Relaxed structures: amorphous Sn11Se45Te44

A learned potential made each cell by melting and quenching, and DFT then relaxed it at 0 K.

A cell of the glass, with its volume free (45 Se, 11 Sn and 44 Te atoms), relaxed in r2SCAN+rVV10:
100
Lattice="14.8689 0 0 0 14.8689 0 0 0 14.8689" pbc="T T T"
Se 9.006 14.125 0.116
Sn 4.541 10.849 0.318
Se 7.097 11.06 0.278
Te 9.551 3.545 0.378
Te 7.142 6.195 0.735
Te 13.892 3.724 0.808
Te 13.605 7.92 0.873
Se 13.951 14.487 0.866
Sn 0.779 11.095 0.974
Se 11.916 12.136 0.999
Se 1.364 5.076 1.118
Se 4.726 5.493 1.059
Te 0.733 1.475 1.218
Te 11.012 7.016 1.442
Se 1.852 8.772 1.383
Se 2.886 12.607 1.361
Se 8.374 1.852 2.052
Te 4.571 3.18 2.243
Sn 8.293 12.898 2.264
Se 13.52 11.228 2.505
Se 4.855 9.757 2.864
Se 9.398 10.672 3.03
Te 12.566 3.135 3.228
Se 7.875 6.791 3.165
Se 6.221 13.932 3.283
Se 3.272 0.298 3.355
Sn 7.25 9.297 3.508
Te 10.434 14.599 3.583
Te 11.753 5.852 3.844
Te 8.35 3.326 4.128
Te 14.816 6.742 4.08
Sn 4.015 12.514 4.114
Se 2.634 6.988 4.411
Se 5.268 3.633 4.577
Te 1.024 3.318 4.695
Te 0.478 10.296 4.89
Te 13.929 14.354 5.086
Se 11.06 8.445 5.325
Te 11.635 12.745 5.25
Te 2.161 0.879 5.549
Se 0.992 12.677 5.601
Te 10.315 2.089 5.72
Se 7.341 9.628 6.058
Te 3.04 4.582 6.162
Te 3.079 8.788 6.273
Se 14.203 5.822 6.409
Te 8.536 7.409 6.353
Te 6.39 0.032 6.505
Se 6.013 6.327 6.691
Se 10.255 4.59 6.79
Se 4.236 13.702 6.979
Sn 12.817 7.923 7.065
Se 14.306 9.993 7.195
Te 8.551 12.588 7.833
Se 13.51 1.979 7.886
Se 4.496 7.515 8.044
Te 3.203 2.426 8.065
Te 6.547 3.76 8.17
Se 13.07 13.064 8.646
Te 10.425 10.638 8.733
Te 3.298 10.884 8.834
Te 12.86 4.238 9.014
Te 7.02 1.078 9.068
Te 9.021 4.575 9.063
Te 8.91 8.502 9.466
Te 0.616 7.135 9.738
Se 6.918 12.246 9.739
Te 1.88 13.124 9.774
Sn 12.964 0.459 9.888
Te 12.693 7.643 9.857
Se 3.082 4.135 10.036
Se 14.501 11.956 10.143
Se 4.871 0.376 10.666
Se 10.697 1.271 10.787
Te 2.115 9.184 10.763
Se 13.964 3.878 11.283
Se 8.319 13.229 11.416
Se 5.17 6.337 11.457
Se 14.813 0.547 11.725
Sn 4.538 2.766 11.659
Te 5.55 8.872 11.804
Te 7.689 5.71 12.046
Sn 11.675 3.145 12.249
Te 8.285 9.125 12.212
Te 11.652 10.509 12.259
Se 11.556 13.048 12.285
Te 7.211 3.012 12.572
Se 4.594 11.974 12.659
Se 10.452 5.292 12.801
Te 3.385 14.528 13.086
Te 14.393 7.432 13.202
Se 0.439 11.394 13.335
Sn 13.909 13.542 13.274
Te 1.297 5.167 13.486
Se 2.968 2.332 13.608
Sn 6.931 13.123 13.562
Se 3.373 8.696 14.401
Se 5.464 0.151 14.515
Se 11.602 2.016 14.627
Te 10.528 10.273 14.798

A cell of the glass, with its volume free (45 Se, 11 Sn and 44 Te atoms), relaxed in r2SCAN+rVV10:
100
Lattice="15.0667 0 0 0 15.0667 0 0 0 15.0667" pbc="T T T"
Te 7.845 12.524 0.105
Se 7.523 7.46 0.165
Te 4.622 13.426 0.321
Te 5.572 0.946 0.403
Se 8.493 3.581 0.442
Se 1.895 2.478 0.457
Se 3.784 7.486 0.61
Se 2.623 4.732 0.863
Sn 0.283 5.798 0.886
Se 13.294 11.13 0.936
Se 15.057 8.299 0.967
Se 2.194 14.127 0.98
Te 4.089 10.014 1.052
Se 11.514 1.481 1.198
Se 11.411 6.061 1.191
Sn 12.474 8.488 1.225
Se 8.482 14.709 1.201
Sn 14.288 2.226 1.259
Te 8.785 8.412 2.237
Te 10.824 14.238 2.415
Te 9.961 3.189 2.457
Te 14.032 13.265 2.457
Se 14.175 4.441 2.665
Sn 2.454 0.942 2.755
Se 5.07 1.497 2.794
Te 1.315 11.785 3.041
Te 7.055 12.164 3.196
Se 14.864 0.832 3.398
Te 6.451 9.344 3.377
Te 9.737 11.608 3.598
Te 5.31 6.24 3.745
Se 12.234 8.845 3.816
Se 2.853 7.423 3.908
Se 8.052 5.428 4.03
Se 2.871 3.443 4.603
Te 11.717 6.559 4.839
Te 0.248 10.151 4.99
Te 7.846 3.083 5.134
Se 2.551 14.661 5.09
Sn 2.064 5.705 5.545
Se 7.664 14.897 5.456
Se 11.556 0.805 6.142
Se 14.702 5.911 6.246
Se 10.252 11.624 6.199
Te 9.489 6.996 6.286
Sn 2.143 1.745 6.406
Te 7.211 10.361 6.538
Te 5.64 6.777 6.562
Sn 9.714 14.151 6.7
Te 4.628 9.38 6.755
Se 14.751 2.078 7.091
Se 6.354 3.772 7.157
Te 1.499 11.227 7.224
Te 0.263 13.704 7.238
Te 5.625 0.651 7.26
Te 10.358 2.617 7.527
Te 4.518 13.168 7.545
Se 3.513 5.921 7.701
Te 12.998 9.291 7.864
Te 14.894 7.382 8.362
Se 3.422 1.668 8.549
Te 10.639 8.037 8.722
Se 7.686 7.047 9.136
Se 7.556 10.557 9.114
Te 0.329 3.408 9.252
Se 9.479 13.904 9.256
Te 7.538 4.427 9.383
Te 10.098 11.419 9.389
Se 13.984 13.526 9.423
Se 13.076 4.514 9.452
Se 11.597 2.699 9.774
Te 5.606 12.364 9.856
Te 7.389 1.304 10.136
Te 0.926 14.542 10.684
Se 3.664 4.109 10.824
Te 5.098 0.558 11.571
Te 2.023 7.543 11.713
Sn 8.033 7.767 11.756
Se 1.741 4.933 11.928
Te 14.398 1.788 12.042
Te 12.325 8.435 12.026
Se 12.534 12.246 12.041
Se 9.91 5.835 12.174
Te 14.226 10.371 12.21
Te 3.088 10.849 12.233
Te 8.774 2.102 12.43
Se 4.599 2.813 12.6
Se 5.397 9.876 12.606
Se 8.462 13.09 12.6
Se 6.308 5.914 12.72
Te 10.251 14.868 12.724
Se 0.94 13.595 13.001
Sn 4.418 7.53 13.159
Se 14.197 5.637 13.607
Te 12.918 3.49 13.887
Se 10.978 9.21 14.104
Te 14.07 15.029 14.21
Sn 11.271 11.971 14.444
Sn 9.446 5.863 14.662
Se 2.153 10.864 14.717

A cell of the glass, with its volume free (45 Se, 11 Sn and 44 Te atoms), relaxed in r2SCAN+rVV10:
100
Lattice="14.9433 0 0 0 14.9433 0 0 0 14.9433" pbc="T T T"
Te 0.655 12.596 0.187
Te 1.376 5.353 0.474
Te 1.545 9.866 0.505
Te 10.489 4.551 0.559
Se 10.813 8.527 1.104
Te 13.361 9.118 1.119
Te 5.079 8.58 1.47
Se 4.267 1.528 1.598
Te 7.373 1.9 1.764
Se 7.517 8.219 2.024
Te 14.217 5.747 2.225
Te 6.068 12.613 2.176
Te 3.955 4.342 2.378
Se 3.52 12.457 2.449
Se 0.652 0.471 2.459
Te 10.653 6.469 2.591
Se 13.219 3.415 2.684
Te 9.823 2.702 2.756
Se 9.314 11.929 2.947
Se 11.767 14.625 2.89
Sn 3.129 14.895 3.186
Se 0.147 11.852 3.399
Te 4.1 7.043 3.582
Te 12.965 10.438 3.612
Sn 8.104 9.869 3.933
Sn 0.11 2.367 4.123
Se 6.483 14.208 4.133
Sn 13.778 13.954 4.232
Te 1.255 7.605 4.305
Te 7.77 5.153 4.472
Te 6.195 2.923 4.647
Sn 10.212 13.464 4.886
Se 2.198 3.44 4.976
Se 10.105 8.631 5.086
Se 13.501 7.585 5.286
Se 9.756 1.11 5.405
Se 1.888 9.806 5.43
Se 6.038 10.23 5.377
Se 2.976 14.414 5.688
Te 11.621 4.423 5.906
Se 14.104 0.896 5.99
Se 12.394 12.492 5.986
Sn 6.582 12.631 6.164
Se 13.893 5.428 6.295
Se 6.675 6.676 6.295
Te 7.564 1.531 6.687
Sn 2.344 1.621 7.01
Se 8.956 12.491 7.004
Sn 9.019 7.335 7.056
Te 13.54 9.308 7.423
Te 3.516 9.418 7.376
Se 4.424 2.88 7.87
Se 10.319 5.298 7.915
Se 0.886 12.849 7.984
Se 4.908 13.227 8.025
Se 0.141 2.943 8.067
Se 2.427 6.178 8.428
Te 11.831 13.308 9.044
Se 13.605 7.585 9.24
Se 9.115 8.747 9.2
Se 6.046 9.704 9.21
Se 2.046 9.9 9.389
Te 2.021 14.829 9.392
Te 14.103 11.786 9.528
Te 11.981 2.569 9.558
Se 8.345 0.636 9.845
Te 1.219 4.364 9.812
Te 6.006 12.256 10.114
Te 3.525 2.523 10.332
Sn 11.245 7.849 10.286
Te 7.226 4.805 10.53
Te 2.108 7.604 10.632
Te 9.539 2.671 10.893
Te 6.122 0.288 11.27
Se 5.055 6.111 11.357
Sn 5.777 8.557 11.478
Se 11.36 13.653 11.535
Se 13.354 2.742 11.678
Se 11.911 9.948 11.754
Te 9.907 11.55 11.876
Se 11.027 5.912 12.034
Te 14.59 0.457 12.057
Te 1.729 12.853 12.48
Sn 8.531 6.136 12.572
Te 0.669 9.359 12.84
Se 7.952 8.619 12.865
Se 4.112 9.76 12.995
Te 2.464 2.081 13.216
Se 14.932 5.513 13.204
Se 13.789 7.567 13.175
Te 7.739 14.169 13.431
Te 3.925 14.207 13.471
Se 4.911 2.976 13.631
Te 5.633 11.676 13.831
Se 8.753 1.276 14.464
Te 13.362 14.923 14.562
Te 4.775 5.284 14.68
Te 9.764 11.799 14.683
Te 12.709 12.141 14.772
Se 7.984 5.038 14.866

A cell of the glass, with its volume free (45 Se, 11 Sn and 44 Te atoms), relaxed in r2SCAN+rVV10:
100
Lattice="15.1008 0 0 0 15.1008 0 0 0 15.1008" pbc="T T T"
Te 7.826 1.164 0.305
Se 10.319 0.61 0.517
Te 3.893 2.819 0.62
Se 11.573 4.234 0.604
Se 3.161 14.006 0.714
Te 0.5 4.716 0.783
Te 13.283 6.119 0.889
Te 5.735 11.636 1.217
Se 2.303 9.851 1.295
Te 5.461 6.572 1.515
Se 14.766 12.492 1.612
Se 10.276 11.87 1.716
Se 8.201 3 2.089
Te 13.577 0.366 2.255
Sn 5.777 3.845 2.435
Te 3.543 0.672 2.554
Se 7.249 14.224 2.604
Sn 1.998 12.314 2.836
Sn 10.023 14.316 2.904
Se 13.284 2.896 3.253
Se 10.642 6.596 3.405
Se 9.07 10.652 3.535
Se 0.514 9.584 3.692
Te 5.169 9.843 3.794
Se 3.152 6.232 3.924
Te 8.384 5.671 4.124
Se 12.954 14.265 4.354
Se 11.924 10.431 4.646
Sn 6.582 0.458 4.668
Se 5.18 2.693 4.722
Sn 2.725 8.704 4.715
Te 12.042 2.77 5.36
Sn 10.925 8.195 5.419
Se 8.656 12.082 5.37
Se 8.888 1.255 5.514
Te 0.173 13.851 5.536
Te 0.899 1.427 5.569
Te 14.267 10.525 5.732
Sn 6.126 11.681 5.727
Te 2.173 4.819 5.823
Se 5.077 14.009 6.112
Te 14.642 6.176 6.203
Se 5.602 6.87 6.346
Se 8.848 4.603 6.379
Se 8.748 8.809 6.616
Se 12.207 6.977 7.24
Se 2.293 9.149 7.174
Te 14.069 2.231 7.305
Te 9.9 14.758 7.251
Sn 7.84 6.609 7.586
Se 3.526 5.197 8.022
Sn 4.606 8.501 8.05
Te 3.566 1.467 8.111
Se 5.966 10.736 8.165
Te 13.677 9.292 8.472
Se 0.153 6.399 8.725
Te 10.336 10.789 8.653
Te 11.014 1.512 8.95
Te 0.11 11.688 9.113
Se 5.877 1.807 9.224
Te 1.473 4.263 9.286
Te 3.955 12.869 9.399
Se 11.393 12.885 9.649
Se 7.623 6.092 10.065
Te 2.354 0.037 10.188
Te 10.172 5.502 10.158
Se 4.44 7.496 10.362
Se 8.776 9.701 10.356
Te 7.535 13.358 10.506
Se 13.289 4.556 10.617
Te 2.629 10.693 10.72
Te 9.101 2.111 10.915
Te 4.911 3.403 10.945
Se 12.897 8.92 11.052
Te 13.559 12.689 11.079
Sn 10.471 8.018 11.307
Te 5.294 9.756 11.539
Te 14.379 6.638 11.991
Se 13.025 2.846 12.218
Te 9.207 14.772 12.168
Se 0.2 2.329 12.379
Te 5.503 12.875 12.352
Te 3.594 1.507 12.496
Se 1.084 8.885 12.811
Se 10.211 11.589 12.817
Te 1.536 12.861 12.891
Te 1.328 4.819 13.19
Se 7.416 2.869 13.43
Se 10.736 4.606 13.517
Se 2.727 7.332 13.559
Te 8.275 5.264 13.873
Se 10.043 7.957 13.859
Te 8.585 10.133 14.099
Se 4.97 5.415 14.442
Se 7.112 12.818 14.426
Te 1.184 0.047 14.497
Se 13.096 10.063 14.456
Te 11.969 12.371 14.538
Te 4.341 9.624 14.767
Sn 0.438 10.902 14.761

A cell of the glass, with its volume free (45 Se, 11 Sn and 44 Te atoms), relaxed in r2SCAN+rVV10:
100
Lattice="14.9833 0 0 0 14.9833 0 0 0 14.9833" pbc="T T T"
Te 9.709 6.206 0.148
Te 4.978 11.274 0.254
Te 8.665 9.24 0.419
Te 0.083 9.355 0.381
Se 12.242 6.954 0.49
Te 0.477 1.345 0.596
Se 6.625 13.069 0.958
Se 0.46 5.401 1.063
Se 3.959 3.576 1.282
Se 2.326 8.222 1.264
Te 11.756 2.917 1.498
Se 11.594 12.775 1.931
Se 7.832 3.267 2.117
Te 5.865 7.858 2.242
Sn 5.894 4.98 2.316
Se 14.005 0.389 2.45
Se 2.977 12.558 2.933
Sn 12.162 7.13 3.02
Se 9.518 12.468 3.034
Te 9.17 9.922 3.083
Sn 5.277 13.724 3.065
Te 12.483 9.893 3.548
Se 10.491 0.856 3.794
Se 4.84 1.181 3.764
Te 7.591 1.438 3.873
Se 9.918 6.237 3.854
Se 14.25 6.106 4.096
Te 14.311 2.213 4.34
Se 1.944 14.225 4.286
Te 2.675 5.325 4.395
Se 5.097 4.648 4.839
Te 5.813 8.818 4.788
Se 3.304 9.156 4.919
Te 14.971 9.708 4.854
Se 6.694 13.27 5.194
Te 11.702 1.919 5.695
Te 14.524 12.164 6.011
Se 2.537 7.238 6.073
Sn 10.898 12.858 6.131
Te 10.615 5.44 6.29
Se 9.495 10.483 6.315
Te 11.668 9.154 6.51
Se 2.66 13.893 6.492
Sn 5.052 14.889 6.493
Te 8.02 4.201 6.608
Te 13.89 6.4 6.692
Te 13.687 0.299 7.191
Se 9.159 0.996 7.236
Te 2.305 3.379 7.164
Se 5.311 2.418 7.279
Te 14.465 3.749 7.262
Te 7.951 6.741 7.732
Te 5.485 11.346 7.794
Se 9.18 13.751 7.989
Se 12.71 11.682 8.066
Se 5.454 6.911 8.297
Se 11.057 3.748 8.938
Te 3.362 9.864 8.86
Se 5.514 13.854 8.925
Se 11.122 8.188 8.978
Se 2.043 1.784 9.218
Te 8.234 10.683 9.211
Te 0.063 9.133 9.29
Sn 8.705 2.52 9.443
Te 13.049 13.926 9.475
Te 5.86 1.663 9.709
Te 13.695 6.849 10.021
Te 2.016 12.26 10.085
Te 10.871 10.361 10.263
Se 1.049 5.797 10.779
Sn 0.823 3.292 10.897
Sn 5.53 7.012 10.851
Se 8.2 4.719 11.052
Se 3.686 8.847 11.214
Te 11.853 4.087 11.311
Se 9.632 0.928 11.382
Se 13.527 2.175 11.417
Te 7.12 10.471 11.749
Te 1.08 14.641 11.691
Se 4.333 4.953 11.936
Sn 0.437 10.381 11.857
Se 7.616 8.014 12.031
Te 7.357 0.162 12.106
Se 13.266 11.853 12.192
Te 4.024 12.158 12.622
Sn 6.594 4.041 12.898
Te 3.513 14.854 13.092
Se 1.994 2.821 13.208
Se 14.589 8.192 13.222
Te 9.69 12.346 13.347
Te 14.037 13.913 13.585
Se 6.693 1.734 14.028
Se 1.923 11.075 13.988
Te 10.999 10.062 14.158
Se 3.296 7.445 14.305
Se 10.347 3.682 14.529
Sn 2.623 4.957 14.604
Se 6.874 5.738 14.775
Te 13.954 3.679 14.889
Te 11.008 14.255 14.958

A cell of the glass, with its volume free (45 Se, 11 Sn and 44 Te atoms), relaxed in r2SCAN+rVV10:
100
Lattice="14.9726 0 0 0 14.9726 0 0 0 14.9726" pbc="T T T"
Se 1.599 14.968 0.054
Se 6.034 0.691 0.422
Te 3.034 3.461 0.529
Se 4.065 10.085 0.51
Sn 4.449 7.628 0.778
Te 12.995 1.245 0.869
Te 10.855 6.915 1.058
Te 6.202 13.081 1.098
Te 12.656 9.13 1.342
Te 10.223 1.314 1.353
Sn 3.632 0.805 1.56
Se 6.82 6.897 1.59
Te 13.317 12.339 1.724
Te 1.159 12.386 1.796
Se 2.548 6.419 2.109
Te 8.324 9.009 2.143
Se 4.099 13.233 2.54
Se 10.23 11.561 2.8
Se 6.256 10.446 2.862
Te 14.852 4.141 3.426
Se 8.454 4.345 3.379
Te 8.599 13.34 3.424
Se 6.608 1.01 3.507
Te 12.006 6.233 3.499
Se 1.83 8.231 3.482
Te 6.035 3.711 3.901
Te 0.586 1.555 4.043
Se 3.134 1.538 4.068
Te 5.282 6.593 4.507
Te 13.09 12.116 4.461
Se 11.395 1.236 4.576
Te 11.593 8.738 4.717
Se 7.04 11.71 4.684
Te 0.875 12.778 4.679
Sn 9.534 2.778 5.121
Se 3.911 10.811 5.483
Se 14.611 5.272 5.722
Sn 1.626 6.938 5.692
Te 4.015 13.475 5.825
Te 7.293 1.111 6.001
Te 7.401 7.53 6.221
Se 8.632 13.897 6.24
Se 3.713 5.558 6.253
Te 13.229 0.19 6.751
Se 9.731 4.506 6.987
Se 9.954 10.975 6.973
Te 12.347 7.642 7.153
Se 1.108 8.761 7.394
Se 13.809 11.254 7.488
Se 2.115 2.318 7.673
Te 3.559 9.631 7.666
Te 0.25 13.387 7.796
Se 6.458 10.818 8.005
Se 6.94 6.011 8.167
Se 3.549 13.678 8.314
Te 10.005 8.703 8.435
Sn 11.622 12.146 8.497
Se 11.697 14.717 8.739
Te 10.867 3.14 8.838
Te 4.295 2.71 8.997
Se 0.691 5.56 9.248
Se 7.909 14.387 9.235
Te 0.319 3.037 9.313
Sn 5.779 12.918 9.366
Te 12.151 5.392 9.817
Te 5.602 7.359 9.936
Te 7.299 9.528 10.146
Te 9.624 6.369 10.527
Se 0.87 10.848 10.617
Te 7.53 3.194 10.789
Se 1.329 0.218 10.861
Se 11.523 11.122 10.882
Se 2.083 5.953 11.151
Se 13.482 7.874 11.257
Sn 4.086 0.914 11.408
Te 7.876 0.543 11.58
Te 5.28 11.632 11.837
Se 12.926 2.828 11.931
Sn 1.406 12.934 11.988
Te 5.19 3.847 12.082
Se 10.775 13.028 12.06
Se 8.471 12.415 12.279
Sn 14.098 10.218 12.522
Te 10.669 8.015 12.634
Sn 0.273 6.804 12.789
Sn 3.193 9.405 12.983
Te 13.134 0.519 13.243
Se 8.125 8.546 13.158
Te 1.94 2.043 13.288
Se 3.662 13.05 13.269
Se 4.046 6.86 13.378
Se 14.419 12.585 13.607
Te 12.227 4.446 13.746
Te 9.491 2.374 13.858
Se 0.725 8.899 14.221
Se 11.857 10.199 14.156
Te 8.37 10.784 14.364
Se 8.569 4.668 14.454
Se 14.527 5.139 14.586
Te 6.027 4.002 14.856
